Relaxed structures from a DFT study of randomly placed Al vacancies in Ru2Al3 (I4/mmm); 3.0 per 100 lattice sites, or 5% of the Al sites

They can include metastable forms, forms that only their symmetry keeps from distorting, and reference structures, such as a clean host or a free molecule. Many lattices were held, and may come from another functional. Learned potentials proposed many of the starting structures, and made any amorphous part.

A periodic cell (114 Al and 80 Ru atoms), relaxed in PBEsol with the lattice free:
194
Lattice="12.2624 -6.1324 0.0044 -6.1315 -12.2652 -0.0003 -0.0042 0.0018 -14.1775" pbc="T T T"
Al 3.097 -12.234 -14.157
Al 6.141 -12.237 -14.166
Al -3.059 -6.131 -14.175
Al 6.092 -3.085 -14.159
Al 3.105 -15.344 -14.149
Al -0.059 -12.258 -14.136
Al 9.188 -9.198 -14.142
Al -0.014 -6.075 -14.137
Al 6.13 -6.119 -14.148
Al 3.082 -3.064 -14.148
Al -0.013 -0.035 -14.145
Ru -1.579 -13.816 -12.653
Ru 4.623 -13.784 -12.653
Ru 7.667 -13.802 -12.7
Ru -4.61 -10.73 -12.663
Ru -1.551 -10.71 -12.673
Ru 4.605 -10.736 -12.652
Ru -1.538 -7.659 -12.661
Ru 1.512 -7.665 -12.672
Ru 4.591 -7.681 -12.677
Ru 7.685 -7.689 -12.674
Ru 10.678 -7.703 -12.669
Ru -1.591 -4.561 -12.651
Ru 1.576 -4.558 -12.666
Ru 4.565 -4.589 -12.668
Ru 7.673 -4.59 -12.661
Ru 1.577 -1.563 -12.669
Ru 4.615 -16.866 -12.642
Ru 1.529 -13.786 -12.611
Ru 1.516 -10.74 -12.645
Ru 7.706 -10.7 -12.65
Al 3.081 -15.309 -11.383
Al 6.16 -15.306 -11.379
Al -0.072 -12.264 -11.372
Al 3.075 -12.267 -11.378
Al 6.199 -12.252 -11.433
Al 9.17 -12.28 -11.385
Al -3.061 -12.243 -11.406
Al -3.088 -9.179 -11.418
Al -0.028 -9.202 -11.39
Al 3.057 -9.205 -11.409
Al 6.145 -9.198 -11.416
Al -0.011 -6.068 -11.397
Al 3.059 -6.147 -11.437
Al 6.128 -6.14 -11.409
Al 9.195 -6.143 -11.426
Al -0.007 -3.056 -11.446
Al 6.115 -3.068 -11.424
Al -0.001 -0.078 -11.392
Al 4.613 -16.877 -9.858
Al -1.639 -13.904 -9.892
Al 7.751 -7.765 -9.887
Al 10.584 -7.812 -9.879
Al 1.517 -7.654 -9.86
Al 7.658 -4.604 -9.864
Al -1.648 -4.487 -9.899
Al 1.641 -4.483 -9.923
Al 4.493 -4.514 -9.917
Al 1.642 -1.638 -9.908
Al 1.491 -13.778 -9.842
Al 4.663 -13.751 -9.791
Al 4.636 -10.75 -9.806
Al -4.586 -10.731 -9.813
Al 1.509 -10.744 -9.838
Al 7.727 -10.656 -9.802
Al -1.562 -7.656 -9.805
Al 4.602 -7.676 -9.848
Al -1.583 -10.687 -9.686
Al 7.667 -13.787 -9.626
Ru 0.019 -6.071 -8.658
Ru -0.022 -0.057 -8.657
Ru 6.106 -15.367 -8.564
Ru 3.057 -15.344 -8.615
Ru -3.085 -12.321 -8.594
Ru -0.039 -12.268 -8.571
Ru 3.066 -12.262 -8.594
Ru 9.225 -12.192 -8.58
Ru 0.021 -9.166 -8.583
Ru 3.056 -9.189 -8.596
Ru 6.144 -9.186 -8.6
Ru 9.19 -6.162 -8.605
Ru 3.064 -6.106 -8.61
Ru 6.118 -6.122 -8.636
Ru 0 -3.063 -8.62
Ru 6.094 -3.086 -8.612
Ru 6.172 -12.209 -8.355
Ru -3.084 -9.186 -8.4
Ru 3.062 -3.078 -8.386
Ru 9.149 -9.236 -8.266
Al 4.555 -16.881 -7.087
Al 4.53 -13.864 -7.093
Al -1.497 -13.757 -7.076
Al 1.539 -13.841 -7.089
Al -4.656 -10.812 -7.111
Al 1.499 -10.728 -7.103
Al 4.507 -10.676 -7.076
Al -1.467 -7.603 -7.118
Al 1.543 -7.618 -7.105
Al 4.595 -7.64 -7.104
Al 7.579 -7.596 -7.082
Al 10.794 -7.612 -7.085
Al -1.433 -4.627 -7.083
Al 1.5 -4.632 -7.082
Al 4.651 -4.616 -7.066
Al 7.651 -4.615 -7.105
Al 1.475 -1.516 -7.084
Ru 6.122 -12.278 -5.799
Ru -3.043 -9.233 -5.772
Ru -3.033 -6.12 -5.67
Ru 6.107 -15.353 -5.61
Ru 0.037 -15.308 -5.578
Ru 3.018 -15.315 -5.586
Ru 0.127 -12.358 -5.551
Ru -3.065 -12.274 -5.621
Ru 2.996 -12.297 -5.582
Ru 0.017 -9.185 -5.624
Ru 3.057 -9.187 -5.591
Ru 6.108 -9.2 -5.606
Ru 9.213 -9.169 -5.627
Ru 0.022 -6.13 -5.565
Ru 3.075 -6.129 -5.571
Ru 6.125 -6.126 -5.567
Ru 9.192 -6.129 -5.575
Ru 12.241 -6.122 -5.56
Ru 0.012 -3.06 -5.563
Ru 3.061 -3.072 -5.559
Al 7.694 -13.813 -4.542
Al -1.496 -10.758 -4.49
Al 7.663 -10.753 -4.487
Al 4.609 -13.778 -4.388
Al 4.589 -10.794 -4.362
Al -4.569 -10.706 -4.38
Al -1.578 -7.679 -4.397
Al 4.567 -16.816 -4.316
Al -1.534 -13.795 -4.34
Al 1.534 -10.703 -4.336
Al 1.529 -7.682 -4.329
Al 4.612 -7.685 -4.332
Al 7.662 -7.685 -4.332
Al 10.714 -7.674 -4.31
Al -1.564 -4.606 -4.34
Al 1.544 -4.599 -4.303
Al 4.622 -4.56 -4.298
Al 7.662 -4.597 -4.331
Al 1.553 -1.506 -4.323
Al 6.126 -18.37 -2.757
Al 6.154 -15.303 -2.787
Al 0.109 -15.218 -2.813
Al 2.973 -15.22 -2.806
Al 2.959 -12.369 -2.827
Al 0.089 -12.343 -2.816
Al 6.174 -12.286 -2.753
Al 9.163 -12.282 -2.783
Al -3.044 -12.237 -2.772
Al -3.055 -9.207 -2.757
Al -0.026 -9.203 -2.77
Al 6.138 -9.238 -2.779
Al 9.176 -9.214 -2.756
Al -0.013 -6.151 -2.759
Al 3.081 -6.14 -2.754
Al 0.002 -3.064 -2.758
Al 3.073 -9.206 -2.749
Al 6.135 -6.134 -2.746
Al 9.189 -6.128 -2.749
Al 3.064 -3.055 -2.749
Ru 4.589 -16.834 -1.524
Ru -1.502 -13.786 -1.526
Ru 4.586 -13.789 -1.524
Ru 7.667 -13.805 -1.474
Ru 1.529 -10.758 -1.518
Ru 4.591 -10.768 -1.535
Ru -4.598 -10.721 -1.501
Ru -1.51 -10.745 -1.507
Ru 7.662 -10.748 -1.489
Ru -1.542 -7.669 -1.497
Ru 1.524 -7.673 -1.492
Ru 4.607 -7.678 -1.493
Ru 7.654 -7.67 -1.501
Ru 10.729 -7.659 -1.502
Ru -1.542 -4.611 -1.517
Ru 1.53 -4.608 -1.504
Ru 4.622 -4.582 -1.529
Ru 7.665 -4.567 -1.503
Ru 1.535 -1.512 -1.504
Ru 1.533 -13.787 -1.289
Al 6.114 -15.334 -0.001
Al -3.057 -12.253 -0.005
Al -3.053 -9.213 -0.002
Al 0.001 -9.212 0.002
Al 3.061 -9.226 0.003
Al 6.126 -9.225 -0.004
Al 3.075 -6.134 -0.011
Al 9.202 -6.11 -0.004
Al -0.003 -3.07 -0.005

A periodic cell (114 Al and 80 Ru atoms), relaxed in PBEsol with the lattice free:
194
Lattice="-12.2074 0.0058 0.0049 -0.0056 0.0027 14.2336 -0.0073 15.2972 0.003" pbc="T T T"
Al -9.124 0.011 0.014
Al -0.032 0.013 0.006
Al -3.001 0.076 0.011
Al -6.128 3.015 0.003
Al -0.04 3.031 0.005
Al -9.173 6.153 0.029
Al -3 6.182 0.016
Al -9.121 9.194 0.01
Al -6.104 9.189 0.014
Al -0.045 9.196 0.047
Al -9.137 12.249 0.006
Al -2.991 12.177 0.011
Ru -4.572 4.594 1.308
Ru -4.58 13.765 1.294
Ru -10.683 1.539 1.503
Ru -10.686 4.58 1.484
Ru -7.615 4.602 1.521
Ru -1.559 4.575 1.513
Ru -7.611 7.633 1.534
Ru -4.588 7.627 1.528
Ru -10.717 7.695 1.504
Ru -1.519 7.658 1.541
Ru -10.706 10.684 1.492
Ru -7.614 10.731 1.535
Ru -4.588 10.731 1.53
Ru -1.524 10.703 1.545
Ru -10.689 13.783 1.487
Ru -7.617 13.764 1.535
Ru -1.552 13.776 1.522
Ru -7.594 1.539 1.584
Ru -4.582 1.535 1.555
Ru -1.567 1.534 1.568
Al -12.202 6.116 2.74
Al -12.199 12.247 2.741
Al -9.152 0.006 2.772
Al -0.003 0.007 2.762
Al -9.153 3.066 2.772
Al -0.008 3.055 2.767
Al -6.004 3.174 2.839
Al -3.161 3.165 2.84
Al -6.004 6.015 2.835
Al -3.119 6.052 2.832
Al -9.202 6.151 2.773
Al -9.148 9.184 2.754
Al -6.105 9.181 2.771
Al -3.062 9.176 2.759
Al -9.2 12.219 2.772
Al -3.143 12.328 2.839
Al -5.986 12.363 2.847
Al -5.996 15.179 2.857
Al -3.184 15.172 2.853
Al -7.569 1.531 4.341
Al -1.586 1.528 4.343
Al -7.618 7.629 4.347
Al -1.444 7.725 4.266
Al -10.796 7.774 4.295
Al -10.799 10.594 4.286
Al -1.447 10.634 4.26
Al -7.617 10.739 4.343
Al -10.687 1.535 4.364
Al -4.588 1.528 4.385
Al -10.692 4.586 4.364
Al -7.654 4.609 4.365
Al -1.515 4.594 4.363
Al -4.584 7.649 4.361
Al -4.583 10.708 4.351
Al -10.696 13.78 4.363
Al -7.65 13.765 4.361
Al -1.516 13.762 4.358
Ru -3.028 9.181 5.55
Ru -9.157 0.007 5.621
Ru -0.008 0.003 5.627
Ru -9.157 3.063 5.622
Ru -6.076 3.122 5.609
Ru -3.082 3.109 5.608
Ru -0.011 3.054 5.628
Ru -12.203 6.146 5.602
Ru -9.191 6.145 5.596
Ru -6.09 6.09 5.609
Ru -3.064 6.098 5.572
Ru -9.171 9.19 5.608
Ru -6.112 9.187 5.624
Ru -12.204 12.216 5.603
Ru -9.192 12.217 5.593
Ru -3.05 12.238 5.557
Ru -6.09 12.263 5.595
Ru -6.095 15.262 5.624
Ru -3.084 15.253 5.601
Ru -0.029 9.186 5.815
Al -10.671 1.534 7.13
Al -7.592 1.546 7.095
Al -1.617 1.503 7.102
Al -4.555 1.566 7.107
Al -10.691 4.602 7.129
Al -7.64 4.612 7.131
Al -4.568 4.618 7.096
Al -1.539 4.607 7.13
Al -10.676 7.641 7.137
Al -7.614 7.626 7.099
Al -4.594 7.619 7.099
Al -1.562 7.56 7.093
Al -10.664 10.747 7.144
Al -4.597 10.747 7.1
Al -7.585 10.781 7.128
Al -1.583 10.82 7.114
Al -7.669 13.713 7.117
Al -4.53 13.699 7.066
Al -1.542 13.741 7.121
Al -10.691 13.75 7.127
Ru -3.054 9.179 8.422
Ru -6.057 15.24 8.437
Ru -9.135 3.046 8.64
Ru -6.111 3.043 8.639
Ru -3.076 3.048 8.648
Ru -0.02 3.047 8.611
Ru -9.162 6.128 8.625
Ru -0.025 6.135 8.648
Ru -9.143 9.199 8.612
Ru -6.086 9.189 8.628
Ru -9.138 15.294 8.634
Ru -3.137 15.261 8.64
Ru -0.014 15.294 8.606
Ru -6.091 6.146 8.654
Ru -3.061 6.147 8.658
Ru -0.039 9.194 8.675
Ru -3.094 12.239 8.666
Ru -0.022 12.224 8.653
Ru -9.144 12.263 8.657
Ru -6.038 12.298 8.682
Al -7.528 1.418 9.928
Al -4.687 1.423 9.936
Al -10.683 1.53 9.879
Al -1.562 1.493 9.876
Al -10.693 4.587 9.88
Al -7.624 4.605 9.892
Al -4.587 4.588 9.892
Al -1.541 4.584 9.89
Al -10.69 7.672 9.891
Al -7.637 7.663 9.881
Al -4.48 7.764 9.949
Al -4.484 10.604 9.941
Al -10.679 10.716 9.901
Al -7.597 10.749 9.891
Al -10.696 13.775 9.886
Al -1.544 13.77 9.871
Al -1.631 7.762 9.963
Al -1.665 10.633 9.968
Al -7.509 13.87 9.956
Al -3.09 3.026 11.446
Al -5.987 12.322 11.406
Al -3.178 12.36 11.422
Al -3.184 15.197 11.399
Al -9.145 3.051 11.461
Al -6.118 3.058 11.475
Al -0.008 3.054 11.464
Al -9.174 6.124 11.478
Al -3.061 6.124 11.482
Al -0.028 6.143 11.467
Al -6.08 6.157 11.458
Al -12.213 9.201 11.486
Al -9.161 9.195 11.471
Al -6.108 9.188 11.49
Al -0.036 12.214 11.461
Al -9.136 12.281 11.466
Al -12.213 15.299 11.475
Al -9.167 15.296 11.492
Ru -10.692 1.534 12.741
Ru -7.632 1.524 12.718
Ru -4.614 1.47 12.698
Ru -1.545 1.51 12.69
Ru -10.693 4.591 12.749
Ru -7.633 4.61 12.733
Ru -4.585 4.583 12.703
Ru -1.544 4.572 12.729
Ru -10.684 7.665 12.741
Ru -7.642 7.662 12.731
Ru -4.556 7.691 12.728
Ru -1.56 7.687 12.714
Ru -10.676 10.727 12.738
Ru -7.627 10.727 12.705
Ru -4.552 10.704 12.713
Ru -1.607 10.697 12.673
Ru -7.573 13.795 12.714
Ru -1.562 13.777 12.713
Ru -10.701 13.77 12.75
Ru -4.638 13.824 12.885
Al -6.18 0.089 14.229
Al -9.113 3.031 14.233
Al -3.067 2.983 14.211
Al -0.048 6.148 14.217
Al -6.11 6.18 14.21
Al -3.062 9.188 14.214
Al -6.146 12.16 14.216
Al -0.063 12.211 14.212

A periodic cell (114 Al and 80 Ru atoms), relaxed in PBEsol with the lattice free:
194
Lattice="12.2404 -6.1245 -0.001 -6.106 -12.2204 -0.0069 0.0005 -3.0635 -14.2214" pbc="T T T"
Al 6.111 -15.311 -14.22
Al -0.039 -12.259 -14.21
Al 3.106 -12.243 -14.197
Al -0.051 -9.174 -14.201
Al 3.107 -9.145 -14.191
Ru -4.575 -13.764 -12.964
Ru 7.654 -7.651 -12.937
Ru 4.602 -19.883 -12.695
Ru 4.59 -16.861 -12.654
Ru 7.657 -16.86 -12.702
Ru -1.521 -16.823 -12.665
Ru 1.538 -16.842 -12.73
Ru -1.551 -13.77 -12.711
Ru 1.538 -13.769 -12.744
Ru 4.599 -13.771 -12.718
Ru 7.66 -13.772 -12.743
Ru -1.533 -10.712 -12.676
Ru 1.531 -10.692 -12.656
Ru 4.611 -10.678 -12.68
Ru 7.664 -10.68 -12.727
Ru 10.711 -10.684 -12.658
Ru -1.528 -7.64 -12.713
Ru 1.527 -7.633 -12.743
Ru 4.617 -7.638 -12.689
Ru 1.529 -4.573 -12.697
Al 0.016 -15.29 -11.474
Al 3.061 -15.299 -11.466
Al 6.131 -15.309 -11.454
Al 0.009 -12.249 -11.452
Al 6.137 -12.228 -11.474
Al 9.18 -12.231 -11.456
Al -3.06 -9.171 -11.458
Al 2.963 -18.454 -11.413
Al 6.235 -18.475 -11.398
Al -3.158 -15.195 -11.391
Al -3.159 -12.349 -11.395
Al 3.072 -12.227 -11.446
Al 0.014 -9.147 -11.425
Al 3.044 -9.136 -11.42
Al 6.232 -9.075 -11.408
Al 9.081 -9.084 -11.412
Al 6.225 -6.214 -11.396
Al 0.009 -6.122 -11.436
Al 3.038 -6.138 -11.427
Al 0.115 -2.951 -11.391
Al 4.598 -16.891 -9.914
Al 1.537 -16.814 -9.865
Al 7.649 -16.836 -9.881
Al -1.513 -13.778 -9.87
Al 1.545 -13.768 -9.871
Al 4.605 -13.769 -9.895
Al 7.65 -13.769 -9.882
Al -1.539 -10.722 -9.883
Al 1.528 -10.688 -9.863
Al 4.623 -10.658 -9.882
Al 7.654 -10.702 -9.866
Al 10.725 -10.653 -9.883
Al 10.694 -7.669 -9.856
Al 4.589 -4.601 -9.879
Al -1.514 -7.644 -9.845
Al 4.606 -7.644 -9.842
Al 1.52 -4.602 -9.833
Al 1.51 -7.639 -9.688
Ru 6.113 -15.303 -8.652
Ru -3.08 -12.284 -8.655
Ru 3.017 -18.398 -8.637
Ru 6.158 -18.408 -8.643
Ru -3.073 -15.255 -8.615
Ru 0.013 -15.286 -8.606
Ru 3.079 -15.3 -8.628
Ru 0.008 -12.249 -8.61
Ru 3.086 -12.242 -8.627
Ru 6.124 -12.232 -8.624
Ru 9.179 -12.226 -8.622
Ru -3.071 -9.18 -8.622
Ru 3.089 -9.188 -8.59
Ru 6.177 -9.144 -8.609
Ru 9.144 -9.15 -8.608
Ru -0.042 -6.084 -8.557
Ru 3.089 -6.098 -8.588
Ru 6.164 -6.146 -8.606
Ru 0.041 -3.007 -8.609
Ru -0.031 -9.205 -8.541
Al 4.571 -16.899 -7.175
Al 1.557 -16.807 -7.102
Al 1.56 -13.765 -7.114
Al 4.611 -13.766 -7.114
Al -4.566 -13.736 -7.141
Al -1.545 -13.733 -7.097
Al 7.667 -13.727 -7.131
Al -4.547 -10.761 -7.125
Al -1.554 -10.729 -7.143
Al 1.56 -10.742 -7.144
Al 4.609 -10.675 -7.115
Al 7.657 -10.72 -7.101
Al 10.697 -10.674 -7.131
Al -1.606 -7.685 -7.114
Al 4.608 -7.655 -7.117
Al 7.666 -7.647 -7.119
Al 10.723 -7.621 -7.082
Al 1.525 -4.601 -7.114
Al 4.583 -4.608 -7.119
Ru 6.176 -15.345 -5.805
Ru 6.158 -18.284 -5.604
Ru -0.008 -15.283 -5.613
Ru 3.104 -15.283 -5.609
Ru 9.173 -12.258 -5.592
Ru -3.035 -12.172 -5.592
Ru 0.02 -12.207 -5.621
Ru 3.099 -12.246 -5.594
Ru 6.113 -12.231 -5.594
Ru -3.124 -9.206 -5.604
Ru 6.125 -9.176 -5.6
Ru 9.213 -9.197 -5.591
Ru 2.898 -9.073 -5.618
Ru 0.364 -8.825 -5.605
Ru 0.076 -6.325 -5.628
Ru 2.954 -6.246 -5.636
Ru 6.122 -6.119 -5.599
Ru 9.199 -6.1 -5.576
Ru 0.001 -3.08 -5.614
Ru 3.053 -3.074 -5.607
Al 1.541 -13.762 -4.356
Al -4.574 -13.738 -4.383
Al 7.658 -10.708 -4.351
Al -1.426 -10.586 -4.404
Al 4.531 -10.632 -4.361
Al 4.593 -7.649 -4.359
Al -1.464 -4.68 -4.365
Al 4.519 -4.662 -4.372
Al 1.521 -4.618 -4.385
Al 1.549 -16.798 -4.349
Al 4.718 -16.714 -4.307
Al 4.726 -13.874 -4.302
Al 7.549 -13.863 -4.304
Al -1.549 -13.728 -4.344
Al 1.554 -10.744 -4.333
Al -1.605 -7.696 -4.314
Al 7.676 -7.65 -4.343
Al 10.754 -7.625 -4.334
Al -3.132 -12.093 -2.863
Al 6.255 -18.212 -2.849
Al -0.011 -15.294 -2.803
Al 3.087 -15.277 -2.765
Al 3.097 -12.255 -2.785
Al 9.147 -12.258 -2.774
Al 0.001 -12.215 -2.787
Al 6.112 -12.207 -2.765
Al -3.201 -9.292 -2.843
Al 6.13 -9.175 -2.773
Al 9.211 -9.207 -2.793
Al 0.141 -9.056 -2.799
Al 2.955 -9.065 -2.8
Al 0.108 -6.227 -2.809
Al 2.958 -6.212 -2.802
Al 6.125 -6.119 -2.785
Al 9.218 -6.088 -2.793
Al 0.018 -3.08 -2.787
Al 3.04 -3.075 -2.787
Ru -1.538 -13.737 -1.568
Ru -1.514 -10.662 -1.576
Ru -1.514 -7.659 -1.573
Ru 10.736 -7.653 -1.565
Ru 7.654 -4.583 -1.551
Ru 4.674 -16.786 -1.548
Ru 1.528 -13.751 -1.521
Ru 4.612 -13.753 -1.527
Ru 7.618 -13.821 -1.544
Ru 1.54 -10.683 -1.525
Ru 4.569 -10.67 -1.538
Ru 7.659 -10.707 -1.498
Ru 4.569 -7.642 -1.532
Ru 7.672 -7.649 -1.524
Ru -1.506 -4.621 -1.536
Ru 1.528 -4.612 -1.509
Ru 4.568 -4.603 -1.541
Ru 1.533 -1.504 -1.54
Ru -4.596 -10.678 -1.306
Ru 1.536 -7.636 -1.288
Al 3.121 -15.26 -0.021
Al -0.054 -15.242 -0.03
Al 6.04 -15.209 -0.031
Al -2.96 -12.296 -0.025
Al 3.101 -12.26 -0.017
Al -0.019 -12.227 -0.017
Al 6.114 -9.155 -0.008
Al 9.223 -9.154 -0.011
Al -2.966 -9.083 -0.021
Al -3.068 -6.161 -0.026
Al 12.153 -6.209 -0.003
Al 6.082 -6.143 -0.025
Al 9.259 -6.122 -0.042
Al -0.008 -3.033 -0.006
Al 3.068 -3.043 -0.003
